Relaxed structures from a DFT study of the Si-terminated fluorite CoSi2(111) / 8.2 S atoms per nm² / Si-terminated fluorite CoSi2(111) junction

They can include metastable forms and reference structures, such as a clean host or a free molecule. Learned potentials proposed many of the starting structures, and made any amorphous part.

The stack (Co40S5Si80), relaxed in r2SCAN under constraints:
125
Lattice="6.5102 0 0 -3.2551 9.3966 0 0 0 40" pbc="T T F"
Si 2.17 0 6.5
Si 5.425 1.879 6.5
Si 2.17 3.759 6.5
Si -1.085 5.638 6.5
Si 2.17 7.517 6.5
Co 0 0 7.267
Co 3.255 1.879 7.267
Co 0 3.759 7.267
Co 3.255 5.638 7.267
Co 0 7.517 7.267
Si 4.34 0 8.034
Si 1.085 1.879 8.034
Si 4.34 3.759 8.034
Si 1.085 5.638 8.034
Si -2.17 7.517 8.034
Si 0 0 9.569
Si 3.255 1.879 9.569
Si 0 3.759 9.569
Si 3.255 5.638 9.569
Si 0 7.517 9.569
Co 4.34 0 10.336
Co 1.085 1.879 10.336
Co 4.34 3.759 10.336
Co 1.085 5.638 10.336
Co -2.17 7.517 10.336
Si 2.17 0 11.103
Si 5.425 1.879 11.103
Si 2.17 3.759 11.103
Si -1.085 5.638 11.103
Si 2.17 7.517 11.103
Si 4.336 0.004 12.629
Si 1.081 1.883 12.629
Si 4.336 3.763 12.629
Si 1.081 5.642 12.629
Si -2.174 7.521 12.629
Co 2.165 0.004 13.423
Co 5.42 1.883 13.423
Co 2.165 3.763 13.423
Co -1.09 5.642 13.423
Co 2.165 7.521 13.423
Si 6.506 0.003 14.158
Si 3.251 1.883 14.158
Si -0.004 3.762 14.158
Si 3.251 5.641 14.158
Si -0.004 7.521 14.158
Si 5.428 1.865 15.668
Si 2.173 3.744 15.668
Si -1.082 5.624 15.668
Si 2.173 7.503 15.668
Si -1.082 9.382 15.668
Co 6.491 0.024 16.512
Co 3.236 1.903 16.512
Co -0.019 3.782 16.512
Co 3.236 5.662 16.512
Co -0.019 7.541 16.512
Si 4.343 0.003 16.985
Si 1.088 1.882 16.985
Si 4.343 3.761 16.985
Si 1.088 5.641 16.985
Si -2.167 7.52 16.985
S 3.571 1.157 18.704
S 0.317 3.036 18.704
S 3.571 4.916 18.704
S 0.317 6.795 18.704
S -2.939 8.674 18.704
Si 2.8 0.001 20.423
Si -0.455 1.881 20.423
Si 2.8 3.76 20.423
Si -0.455 5.639 20.423
Si 2.8 7.519 20.423
Co 0.652 0.023 20.896
Co 3.907 1.902 20.896
Co 0.652 3.782 20.896
Co 3.907 5.661 20.896
Co 0.652 7.54 20.896
Si 1.715 1.865 21.741
Si 4.971 3.744 21.741
Si 1.716 5.623 21.741
Si -1.54 7.503 21.741
Si 1.716 9.382 21.741
Si 0.637 0.001 23.25
Si 3.892 1.88 23.25
Si 0.637 3.759 23.25
Si 3.892 5.639 23.25
Si 0.637 7.518 23.25
Co 4.978 0.003 23.986
Co 1.723 1.882 23.986
Co 4.978 3.761 23.986
Co 1.723 5.641 23.986
Co -1.532 7.52 23.986
Si 2.806 0.003 24.78
Si -0.449 1.883 24.78
Si 2.806 3.762 24.78
Si -0.449 5.641 24.78
Si 2.806 7.521 24.78
Si 4.973 0 26.305
Si 1.718 1.879 26.305
Si 4.973 3.758 26.305
Si 1.718 5.638 26.305
Si -1.537 7.517 26.305
Co 2.803 0 27.072
Co -0.452 1.879 27.072
Co 2.803 3.758 27.072
Co -0.452 5.638 27.072
Co 2.803 7.517 27.072
Si 0.633 0 27.84
Si 3.888 1.879 27.84
Si 0.633 3.758 27.84
Si 3.888 5.638 27.84
Si 0.633 7.517 27.84
Si 2.803 0 29.374
Si -0.452 1.879 29.374
Si 2.803 3.758 29.374
Si -0.452 5.638 29.374
Si 2.803 7.517 29.374
Co 0.633 0 30.141
Co 3.888 1.879 30.141
Co 0.633 3.758 30.141
Co 3.888 5.638 30.141
Co 0.633 7.517 30.141
Si 4.973 0 30.909
Si 1.718 1.879 30.909
Si 4.973 3.758 30.909
Si 1.718 5.638 30.909
Si -1.537 7.517 30.909

The stack (Co40S5Si80), relaxed in r2SCAN under constraints:
125
Lattice="6.5102 0 0 -3.2551 9.3966 0 0 0 40" pbc="T T F"
Si 2.17 0 6.5
Si 5.425 1.879 6.5
Si 2.17 3.759 6.5
Si -1.085 5.638 6.5
Si 2.17 7.517 6.5
Co 0 0 7.267
Co 3.255 1.879 7.267
Co 0 3.759 7.267
Co 3.255 5.638 7.267
Co 0 7.517 7.267
Si 4.34 0 8.034
Si 1.085 1.879 8.034
Si 4.34 3.759 8.034
Si 1.085 5.638 8.034
Si -2.17 7.517 8.034
Si 0 0 9.569
Si 3.255 1.879 9.569
Si 0 3.759 9.569
Si 3.255 5.638 9.569
Si 0 7.517 9.569
Co 4.34 0 10.336
Co 1.085 1.879 10.336
Co 4.34 3.759 10.336
Co 1.085 5.638 10.336
Co -2.17 7.517 10.336
Si 2.17 0 11.103
Si 5.425 1.879 11.103
Si 2.17 3.759 11.103
Si -1.085 5.638 11.103
Si 2.17 7.517 11.103
Si 4.341 0.007 12.629
Si 1.086 1.886 12.629
Si 4.341 3.765 12.629
Si 1.086 5.645 12.629
Si -2.169 7.524 12.629
Co 2.17 0.007 13.422
Co 5.425 1.887 13.422
Co 2.17 3.766 13.422
Co -1.085 5.645 13.422
Co 2.17 7.525 13.422
Si -0.001 0.005 14.158
Si 3.254 1.885 14.158
Si -0.001 3.764 14.158
Si 3.254 5.643 14.158
Si -0.001 7.523 14.158
Si 5.437 1.871 15.668
Si 2.182 3.751 15.668
Si -1.074 5.63 15.668
Si 2.182 7.509 15.668
Si -1.074 9.388 15.668
Co -0.01 0.03 16.512
Co 3.245 1.909 16.512
Co -0.01 3.788 16.512
Co 3.245 5.668 16.512
Co -0.01 7.547 16.512
Si 4.337 0 16.985
Si 1.082 1.879 16.985
Si 4.337 3.759 16.985
Si 1.082 5.638 16.985
Si -2.173 7.517 16.985
S 3.724 1.247 18.704
S 0.468 3.127 18.704
S 3.724 5.006 18.704
S 0.468 6.885 18.704
S -2.787 8.765 18.704
Si 5.111 1.339 20.422
Si 1.856 3.218 20.422
Si -1.399 5.098 20.422
Si 1.856 6.977 20.422
Si -1.399 8.856 20.422
Co 2.912 1.331 20.895
Co -0.343 3.21 20.895
Co 2.912 5.09 20.895
Co -0.343 6.969 20.895
Co 2.912 8.848 20.895
Si 0.785 1.331 21.741
Si 4.041 3.21 21.741
Si 0.785 5.09 21.741
Si 4.041 6.969 21.741
Si 0.785 8.848 21.741
Si 2.94 1.334 23.25
Si -0.315 3.214 23.25
Si 2.94 5.093 23.25
Si -0.315 6.972 23.25
Si 2.94 8.852 23.25
Co 0.767 1.334 23.985
Co 4.022 3.213 23.985
Co 0.767 5.092 23.985
Co 4.022 6.972 23.985
Co 0.767 8.851 23.985
Si 5.106 1.334 24.78
Si 1.851 3.213 24.78
Si -1.404 5.093 24.78
Si 1.851 6.972 24.78
Si -1.404 8.851 24.78
Si 0.774 1.336 26.305
Si 4.029 3.216 26.305
Si 0.774 5.095 26.305
Si 4.029 6.974 26.305
Si 0.774 8.854 26.305
Co 5.114 1.336 27.072
Co 1.859 3.216 27.072
Co -1.396 5.095 27.072
Co 1.859 6.974 27.072
Co -1.396 8.854 27.072
Si 2.944 1.336 27.839
Si -0.311 3.216 27.839
Si 2.944 5.095 27.839
Si -0.311 6.974 27.839
Si 2.944 8.854 27.839
Si 5.114 1.336 29.374
Si 1.859 3.216 29.374
Si -1.396 5.095 29.374
Si 1.859 6.974 29.374
Si -1.396 8.854 29.374
Co 2.944 1.336 30.141
Co -0.311 3.216 30.141
Co 2.944 5.095 30.141
Co -0.311 6.974 30.141
Co 2.944 8.854 30.141
Si 0.774 1.336 30.908
Si 4.029 3.216 30.908
Si 0.774 5.095 30.908
Si 4.029 6.974 30.908
Si 0.774 8.854 30.908

The stack (Co40S5Si80), relaxed in r2SCAN under constraints:
125
Lattice="6.5102 0 0 -3.2551 9.3966 0 0 0 40" pbc="T T F"
Si 2.17 0 6.5
Si 5.425 1.879 6.5
Si 2.17 3.759 6.5
Si -1.085 5.638 6.5
Si 2.17 7.517 6.5
Co 0 0 7.267
Co 3.255 1.879 7.267
Co 0 3.759 7.267
Co 3.255 5.638 7.267
Co 0 7.517 7.267
Si 4.34 0 8.034
Si 1.085 1.879 8.034
Si 4.34 3.759 8.034
Si 1.085 5.638 8.034
Si -2.17 7.517 8.034
Si 0 0 9.569
Si 3.255 1.879 9.569
Si 0 3.759 9.569
Si 3.255 5.638 9.569
Si 0 7.517 9.569
Co 4.34 0 10.336
Co 1.085 1.879 10.336
Co 4.34 3.759 10.336
Co 1.085 5.638 10.336
Co -2.17 7.517 10.336
Si 2.17 0 11.103
Si 5.425 1.879 11.103
Si 2.17 3.759 11.103
Si -1.085 5.638 11.103
Si 2.17 7.517 11.103
Si 1.08 1.878 12.629
Si 4.335 3.757 12.629
Si 1.08 5.636 12.629
Si -2.175 7.516 12.629
Si 1.08 9.395 12.629
Co 5.418 1.878 13.423
Co 2.163 3.757 13.423
Co -1.092 5.637 13.423
Co 2.163 7.516 13.423
Co -1.092 9.395 13.423
Si 6.504 0.001 14.158
Si 3.249 1.88 14.158
Si -0.006 3.759 14.158
Si 3.249 5.639 14.158
Si -0.006 7.518 14.158
Si 2.17 0.017 15.668
Si 5.425 1.896 15.668
Si 2.17 3.775 15.668
Si -1.085 5.655 15.668
Si 2.17 7.534 15.668
Co 3.233 1.859 16.513
Co -0.022 3.738 16.512
Co 3.233 5.617 16.513
Co -0.022 7.497 16.513
Co 3.233 9.376 16.512
Si 4.34 0.001 16.985
Si 1.085 1.88 16.985
Si 4.34 3.76 16.985
Si 1.085 5.639 16.985
Si -2.17 7.518 16.985
S 0.313 0.726 18.705
S 3.569 2.605 18.705
S 0.313 4.485 18.705
S 3.568 6.364 18.705
S 0.314 8.243 18.705
Si 2.797 0 20.424
Si -0.458 1.879 20.424
Si 2.797 3.759 20.424
Si -0.458 5.638 20.424
Si 2.797 7.517 20.424
Co 3.904 1.858 20.897
Co 0.649 3.738 20.897
Co 3.904 5.617 20.897
Co 0.649 7.496 20.897
Co -2.606 9.376 20.897
Si 4.967 0.017 21.741
Si 1.712 1.896 21.741
Si 4.967 3.776 21.741
Si 1.712 5.655 21.741
Si -1.543 7.534 21.741
Si 0.633 0 23.251
Si 3.888 1.879 23.251
Si 0.633 3.759 23.251
Si 3.888 5.638 23.251
Si 0.633 7.517 23.251
Co 4.975 -0.001 23.986
Co 1.72 1.879 23.986
Co 4.975 3.758 23.986
Co 1.72 5.637 23.986
Co -1.535 7.517 23.986
Si 2.803 -0.001 24.78
Si -0.452 1.879 24.78
Si 2.803 3.758 24.78
Si -0.452 5.637 24.78
Si 2.803 7.517 24.78
Si 4.969 0.004 26.305
Si 1.714 1.883 26.305
Si 4.969 3.762 26.305
Si 1.714 5.642 26.305
Si -1.541 7.521 26.305
Co 2.799 0.004 27.073
Co -0.456 1.883 27.073
Co 2.799 3.762 27.073
Co -0.456 5.642 27.073
Co 2.799 7.521 27.073
Si 0.629 0.004 27.84
Si 3.884 1.883 27.84
Si 0.629 3.762 27.84
Si 3.884 5.642 27.84
Si 0.629 7.521 27.84
Si 2.799 0.004 29.374
Si -0.456 1.883 29.374
Si 2.799 3.762 29.374
Si -0.456 5.642 29.374
Si 2.799 7.521 29.374
Co 0.629 0.004 30.142
Co 3.884 1.883 30.142
Co 0.629 3.762 30.142
Co 3.884 5.642 30.142
Co 0.629 7.521 30.142
Si 4.969 0.004 30.909
Si 1.714 1.883 30.909
Si 4.969 3.762 30.909
Si 1.714 5.642 30.909
Si -1.541 7.521 30.909

The stack (Co41S5Si82), relaxed in r2SCAN under constraints:
128
Lattice="6.5102 0 0 -3.2551 9.3966 0 0 0 40" pbc="T T F"
Si 2.17 0 6.5
Si 5.425 1.879 6.5
Si 2.17 3.759 6.5
Si -1.085 5.638 6.5
Si 2.17 7.517 6.5
Co 0 0 7.267
Co 3.255 1.879 7.267
Co 0 3.759 7.267
Co 3.255 5.638 7.267
Co 0 7.517 7.267
Si 4.34 0 8.034
Si 1.085 1.879 8.034
Si 4.34 3.759 8.034
Si 1.085 5.638 8.034
Si -2.17 7.517 8.034
Si 0 0 9.569
Si 3.255 1.879 9.569
Si 0 3.759 9.569
Si 3.255 5.638 9.569
Si 0 7.517 9.569
Co 4.34 0 10.336
Co 1.085 1.879 10.336
Co 4.34 3.759 10.336
Co 1.085 5.638 10.336
Co -2.17 7.517 10.336
Si 2.17 0 11.103
Si 5.425 1.879 11.103
Si 2.17 3.759 11.103
Si -1.085 5.638 11.103
Si 2.17 7.517 11.103
Si 4.331 0.001 12.637
Si 1.065 1.885 12.646
Si 4.34 3.763 12.633
Si 1.091 5.628 12.641
Si -2.157 7.539 12.639
Co 2.172 0.026 13.43
Co 5.396 1.878 13.422
Co 2.178 3.745 13.421
Co -1.081 5.648 13.39
Co 2.175 7.519 13.38
Si -0.007 3.761 14.144
Si 3.262 5.639 14.144
Si 6.507 0.004 14.17
Si 3.244 1.886 14.225
Si -0.001 7.528 14.161
Si 2.168 7.498 15.618
Si 2.178 0.017 15.717
Si 5.377 1.853 15.7
Si 2.171 3.756 15.702
Si -1.09 5.672 15.658
Co -0.015 3.752 16.422
Co 3.26 5.641 16.475
Co 0.01 7.528 16.466
Co 3.233 9.38 16.466
Co 3.235 1.893 16.732
Si 0.999 1.88 17.051
Si 4.394 3.803 17.079
Si 1.008 5.628 17.112
Si -2.111 7.593 17.176
Si 1.105 9.36 17.167
Co 2.255 7.355 18.014
Si 3.364 5.579 18.728
Si 3.098 2.126 18.92
S 2.159 4.026 19.76
S 4.995 1.717 19.982
S -1.326 5.401 19.97
S 1.631 0.894 20.058
S 1.449 7.594 20.053
Si 1.15 6.16 21.638
Si 4.406 0.434 21.663
Si 1.108 2.296 21.705
Si 4.427 4.257 21.681
Si -2.08 8.006 21.837
Co 2.222 4.206 21.997
Co 2.272 0.444 22.243
Co 5.465 2.388 22.188
Co -1.013 6.156 22.221
Co 2.298 8.028 22.203
Si 3.299 2.352 23.04
Si 0.051 4.239 23.007
Si 3.287 6.074 23.016
Si 0.039 0.498 23.067
Si 0.102 7.976 23.074
Si 5.476 2.362 24.543
Si 2.226 4.228 24.492
Si 2.232 0.471 24.574
Si -1.027 6.121 24.555
Si 2.243 7.997 24.563
Co 0.055 0.491 25.307
Co 3.303 2.374 25.284
Co 0.071 4.238 25.26
Co 3.304 6.094 25.272
Co 0.069 7.991 25.311
Si 4.392 0.492 26.076
Si 1.141 2.368 26.078
Si 4.408 4.237 26.073
Si 1.146 6.107 26.077
Si -2.12 7.986 26.07
Si 0.058 0.481 27.604
Si 3.313 2.361 27.604
Si 0.058 4.24 27.604
Si 3.313 6.119 27.604
Si 0.058 7.999 27.604
Co 4.398 0.481 28.371
Co 1.143 2.361 28.371
Co 4.398 4.24 28.371
Co 1.143 6.119 28.371
Co -2.112 7.999 28.371
Si 2.228 0.481 29.138
Si 5.483 2.361 29.138
Si 2.228 4.24 29.138
Si -1.027 6.119 29.138
Si 2.228 7.999 29.138
Si 4.398 0.481 30.673
Si 1.143 2.361 30.673
Si 4.398 4.24 30.673
Si 1.143 6.119 30.673
Si -2.112 7.999 30.673
Co 2.228 0.481 31.44
Co 5.483 2.361 31.44
Co 2.228 4.24 31.44
Co -1.027 6.119 31.44
Co 2.228 7.999 31.44
Si 0.058 0.481 32.207
Si 3.313 2.361 32.207
Si 0.058 4.24 32.207
Si 3.313 6.119 32.207
Si 0.058 7.999 32.207

The stack (Co41S5Si82), relaxed in r2SCAN under constraints:
128
Lattice="6.5102 0 0 -3.2551 9.3966 0 0 0 40" pbc="T T F"
Si 2.17 0 6.5
Si 5.425 1.879 6.5
Si 2.17 3.759 6.5
Si -1.085 5.638 6.5
Si 2.17 7.517 6.5
Co 0 0 7.267
Co 3.255 1.879 7.267
Co 0 3.759 7.267
Co 3.255 5.638 7.267
Co 0 7.517 7.267
Si 4.34 0 8.034
Si 1.085 1.879 8.034
Si 4.34 3.759 8.034
Si 1.085 5.638 8.034
Si -2.17 7.517 8.034
Si 0 0 9.569
Si 3.255 1.879 9.569
Si 0 3.759 9.569
Si 3.255 5.638 9.569
Si 0 7.517 9.569
Co 4.34 0 10.336
Co 1.085 1.879 10.336
Co 4.34 3.759 10.336
Co 1.085 5.638 10.336
Co -2.17 7.517 10.336
Si 2.17 0 11.103
Si 5.425 1.879 11.103
Si 2.17 3.759 11.103
Si -1.085 5.638 11.103
Si 2.17 7.517 11.103
Si 4.337 0.002 12.642
Si 1.077 1.882 12.645
Si 4.339 3.769 12.637
Si 1.092 5.627 12.635
Si -2.171 7.531 12.644
Co 2.179 0.015 13.42
Co 5.4 1.886 13.412
Co 2.183 3.748 13.416
Co -1.084 5.652 13.397
Co 2.165 7.51 13.395
Si 0.005 3.766 14.12
Si 3.247 9.395 14.131
Si 3.244 1.886 14.233
Si 3.251 5.632 14.171
Si 0.005 7.526 14.17
Si 2.171 0.024 15.701
Si 5.406 1.878 15.7
Si 2.162 3.753 15.71
Si -1.065 5.68 15.655
Si 2.148 7.466 15.672
Co -0.023 3.774 16.375
Co 3.239 9.359 16.392
Co 3.243 5.608 16.485
Co -0.016 7.524 16.541
Co 3.213 1.855 16.625
Si 1.126 9.367 17.038
Si 0.985 1.846 17.124
Si 4.424 3.815 17.137
Si -2.194 7.542 17.09
Si 1.04 5.542 17.253
S 3.97 5.922 18.617
S 3.628 2.602 18.769
Si 0.238 7.477 18.758
S 0.42 2.368 19.277
Co 1.891 6.067 19.338
Si 2.001 3.843 19.75
S 2.073 8.387 19.738
S -1.284 8.635 19.882
Si 1.107 1.826 21.447
Si 1.023 5.573 21.359
Si 4.468 0.004 21.545
Si -2.041 7.357 21.509
Si 4.451 3.687 21.58
Co 2.273 7.412 21.935
Co 2.229 3.697 22.019
Co -0.957 9.362 21.981
Co -1.029 5.548 22.222
Co 5.503 1.813 22.251
Si 3.303 1.843 22.88
Si 0.105 3.694 22.915
Si 3.274 5.55 22.884
Si 0.105 7.444 22.874
Si -3.146 9.295 22.857
Si 2.258 7.443 24.345
Si 2.247 3.694 24.402
Si -0.99 9.334 24.36
Si 5.516 1.81 24.488
Si -1.002 5.57 24.471
Co 0.099 7.465 25.142
Co -3.156 9.303 25.133
Co 3.329 1.809 25.157
Co 0.101 3.692 25.197
Co 3.323 5.583 25.16
Si 1.171 1.79 25.934
Si 4.417 3.696 25.93
Si 1.168 5.589 25.936
Si -2.074 7.446 25.931
Si 1.178 9.33 25.932
Si 3.336 1.815 27.467
Si 0.081 3.694 27.467
Si 3.336 5.574 27.467
Si 0.081 7.453 27.467
Si -3.174 9.332 27.467
Co 1.166 1.815 28.234
Co 4.421 3.694 28.234
Co 1.166 5.574 28.234
Co -2.089 7.453 28.234
Co 1.166 9.332 28.234
Si 5.506 1.815 29.001
Si 2.251 3.694 29.001
Si -1.004 5.574 29.001
Si 2.251 7.453 29.001
Si -1.004 9.332 29.001
Si 1.166 1.815 30.536
Si 4.421 3.694 30.536
Si 1.166 5.574 30.536
Si -2.089 7.453 30.536
Si 1.166 9.332 30.536
Co 5.506 1.815 31.303
Co 2.251 3.694 31.303
Co -1.004 5.574 31.303
Co 2.251 7.453 31.303
Co -1.004 9.332 31.303
Si 3.336 1.815 32.07
Si 0.081 3.694 32.07
Si 3.336 5.574 32.07
Si 0.081 7.453 32.07
Si -3.174 9.332 32.07

The stack (Co41S5Si82), relaxed in r2SCAN under constraints:
128
Lattice="6.5102 0 0 -3.2551 9.3966 0 0 0 40" pbc="T T F"
Si 2.17 0 6.5
Si 5.425 1.879 6.5
Si 2.17 3.759 6.5
Si -1.085 5.638 6.5
Si 2.17 7.517 6.5
Co 0 0 7.267
Co 3.255 1.879 7.267
Co 0 3.759 7.267
Co 3.255 5.638 7.267
Co 0 7.517 7.267
Si 4.34 0 8.034
Si 1.085 1.879 8.034
Si 4.34 3.759 8.034
Si 1.085 5.638 8.034
Si -2.17 7.517 8.034
Si 0 0 9.569
Si 3.255 1.879 9.569
Si 0 3.759 9.569
Si 3.255 5.638 9.569
Si 0 7.517 9.569
Co 4.34 0 10.336
Co 1.085 1.879 10.336
Co 4.34 3.759 10.336
Co 1.085 5.638 10.336
Co -2.17 7.517 10.336
Si 2.17 0 11.103
Si 5.425 1.879 11.103
Si 2.17 3.759 11.103
Si -1.085 5.638 11.103
Si 2.17 7.517 11.103
Si 4.336 0.004 12.635
Si 1.089 1.891 12.633
Si 4.335 3.758 12.637
Si 1.078 5.646 12.639
Si -2.175 7.504 12.64
Co 5.438 1.884 13.409
Co 2.161 3.778 13.422
Co -1.089 5.624 13.418
Co 2.164 7.525 13.416
Co -1.098 9.394 13.394
Si 3.254 1.881 14.103
Si 0.002 0.006 14.17
Si 0.001 3.757 14.204
Si 3.247 5.651 14.184
Si -0.021 7.512 14.16
Si 2.158 0.006 15.664
Si 5.462 1.869 15.672
Si 2.166 3.756 15.696
Si -1.093 5.599 15.678
Si 2.142 7.554 15.666
Co 3.285 1.851 16.355
Co 3.226 5.68 16.537
Co -0.085 7.486 16.486
Co 6.497 0.018 16.562
Co -0.015 3.718 16.584
Si 4.307 3.695 17.042
Si -2.217 7.549 17.009
Si 4.314 0.009 17.121
Si 1.155 1.86 17.114
Si 1.082 5.721 17.109
S 0.747 7.731 18.615
S 0.43 4.351 18.708
S 3.615 4.98 18.713
Si -2.954 9.265 18.875
S 1.877 1.385 19.257
S 5.188 1.173 19.804
Si -1.072 5.515 19.819
Co -0.068 7.352 20.614
Si -2.323 7.84 20.876
Si 1.25 1.842 21.429
Si 1.241 5.569 21.446
Si 1.125 9.269 21.379
Si 4.353 3.744 21.53
Co 5.54 1.857 21.946
Co -1.042 5.603 22.061
Co 2.265 7.445 22.075
Co -1 9.283 22.095
Co 2.234 3.706 22.179
Si 3.336 1.779 22.845
Si 0.051 3.723 22.85
Si -3.176 9.343 22.843
Si 3.319 5.606 22.914
Si 0.089 7.418 22.948
Si 5.503 1.832 24.322
Si 2.243 3.711 24.435
Si -1.035 5.593 24.405
Si 2.244 7.475 24.387
Si -1.023 9.347 24.384
Co 3.343 1.822 25.137
Co 0.053 3.705 25.136
Co -3.195 9.36 25.135
Co 3.319 5.599 25.185
Co 0.062 7.47 25.176
Si 1.159 1.832 25.909
Si 4.405 3.703 25.917
Si 1.144 5.584 25.922
Si -2.111 7.485 25.926
Si 1.156 9.345 25.922
Si 3.321 1.835 27.457
Si 0.066 3.715 27.457
Si 3.321 5.594 27.457
Si 0.066 7.473 27.457
Si -3.19 9.353 27.457
Co 1.151 1.835 28.224
Co 4.406 3.715 28.224
Co 1.151 5.594 28.224
Co -2.104 7.473 28.224
Co 1.151 9.353 28.224
Si 5.491 1.835 28.991
Si 2.236 3.715 28.991
Si -1.019 5.594 28.991
Si 2.236 7.473 28.991
Si -1.019 9.353 28.991
Si 1.151 1.835 30.526
Si 4.406 3.715 30.526
Si 1.151 5.594 30.526
Si -2.104 7.473 30.526
Si 1.151 9.353 30.526
Co 5.491 1.835 31.293
Co 2.236 3.715 31.293
Co -1.019 5.594 31.293
Co 2.236 7.473 31.293
Co -1.019 9.353 31.293
Si 3.321 1.835 32.06
Si 0.066 3.715 32.06
Si 3.321 5.594 32.06
Si 0.066 7.473 32.06
Si -3.19 9.353 32.06

The stack (Co40S5Si80), relaxed in r2SCAN under constraints:
125
Lattice="6.5102 0 0 -3.2551 9.3966 0 0 0 40" pbc="T T F"
Si 2.17 0 6.5
Si 5.425 1.879 6.5
Si 2.17 3.759 6.5
Si -1.085 5.638 6.5
Si 2.17 7.517 6.5
Co 0 0 7.267
Co 3.255 1.879 7.267
Co 0 3.759 7.267
Co 3.255 5.638 7.267
Co 0 7.517 7.267
Si 4.34 0 8.034
Si 1.085 1.879 8.034
Si 4.34 3.759 8.034
Si 1.085 5.638 8.034
Si -2.17 7.517 8.034
Si 0 0 9.569
Si 3.255 1.879 9.569
Si 0 3.759 9.569
Si 3.255 5.638 9.569
Si 0 7.517 9.569
Co 4.34 0 10.336
Co 1.085 1.879 10.336
Co 4.34 3.759 10.336
Co 1.085 5.638 10.336
Co -2.17 7.517 10.336
Si 2.17 0 11.103
Si 5.425 1.879 11.103
Si 2.17 3.759 11.103
Si -1.085 5.638 11.103
Si 2.17 7.517 11.103
Si 1.082 1.881 12.625
Si 4.344 3.763 12.626
Si 1.092 5.634 12.629
Si -2.161 7.502 12.63
Si 1.09 9.385 12.628
Co 5.414 1.879 13.414
Co 2.178 3.759 13.428
Co -1.071 5.623 13.441
Co 2.179 7.509 13.427
Co -1.083 9.389 13.416
Si 0 0.003 14.147
Si 3.235 1.872 14.16
Si 0.007 3.743 14.172
Si 3.27 5.648 14.176
Si 0.013 7.503 14.165
Si 5.344 1.876 15.625
Si -1.051 9.348 15.635
Si 2.218 3.809 15.658
Si -1.043 5.629 15.694
Si 2.206 7.553 15.678
Co 6.484 0.041 16.524
Co 3.187 1.832 16.532
Co 0.024 3.655 16.523
Co 0.005 7.478 16.534
Co 3.288 5.653 16.553
Si 4.354 3.757 17.005
Si 1.113 5.622 17.009
Si 4.342 0.013 17.071
Si -2.161 7.604 17.098
S 1.073 1.827 17.19
Si 0.324 0.29 18.715
S 3.803 2.484 18.711
S 0.528 4.392 18.747
S 3.817 6.19 18.746
S 0.51 8.035 18.717
Si 1.972 0.414 20.323
Si 5.262 2.273 20.368
Si 1.96 4.188 20.437
Si 1.979 7.936 20.391
Si -1.283 6.059 20.456
Co 6.266 0.405 20.879
Co 3.04 2.317 20.878
Co -0.235 4.179 20.927
Co 3.027 6.07 20.912
Co -0.213 7.933 20.918
Si 4.136 0.431 21.745
Si 0.908 2.277 21.736
Si 4.156 4.176 21.754
Si 0.906 6.067 21.766
Si -2.347 7.966 21.764
Si 3.064 2.299 23.244
Si 6.313 0.418 23.262
Si -0.189 4.176 23.265
Si 3.069 6.062 23.26
Si -0.188 7.94 23.263
Co 4.141 0.427 23.998
Co 0.896 2.297 23.992
Co 4.148 4.179 24
Co 0.897 6.06 24.007
Co -2.359 7.941 24.007
Si 1.976 0.423 24.793
Si 5.235 2.299 24.789
Si 1.978 4.176 24.79
Si -1.276 6.058 24.792
Si 1.978 7.944 24.791
Si 4.156 0.419 26.319
Si 0.901 2.298 26.319
Si 4.156 4.177 26.319
Si 0.901 6.057 26.319
Si -2.354 7.936 26.319
Co 1.986 0.419 27.086
Co 5.241 2.298 27.086
Co 1.986 4.177 27.086
Co -1.269 6.057 27.086
Co 1.986 7.936 27.086
Si 6.326 0.419 27.853
Si 3.071 2.298 27.853
Si -0.184 4.177 27.853
Si 3.071 6.057 27.853
Si -0.184 7.936 27.853
Si 1.986 0.419 29.388
Si 5.241 2.298 29.388
Si 1.986 4.177 29.388
Si -1.269 6.057 29.388
Si 1.986 7.936 29.388
Co 6.326 0.419 30.155
Co 3.071 2.298 30.155
Co -0.184 4.177 30.155
Co 3.071 6.057 30.155
Co -0.184 7.936 30.155
Si 4.156 0.419 30.922
Si 0.901 2.298 30.922
Si 4.156 4.177 30.922
Si 0.901 6.057 30.922
Si -2.354 7.936 30.922
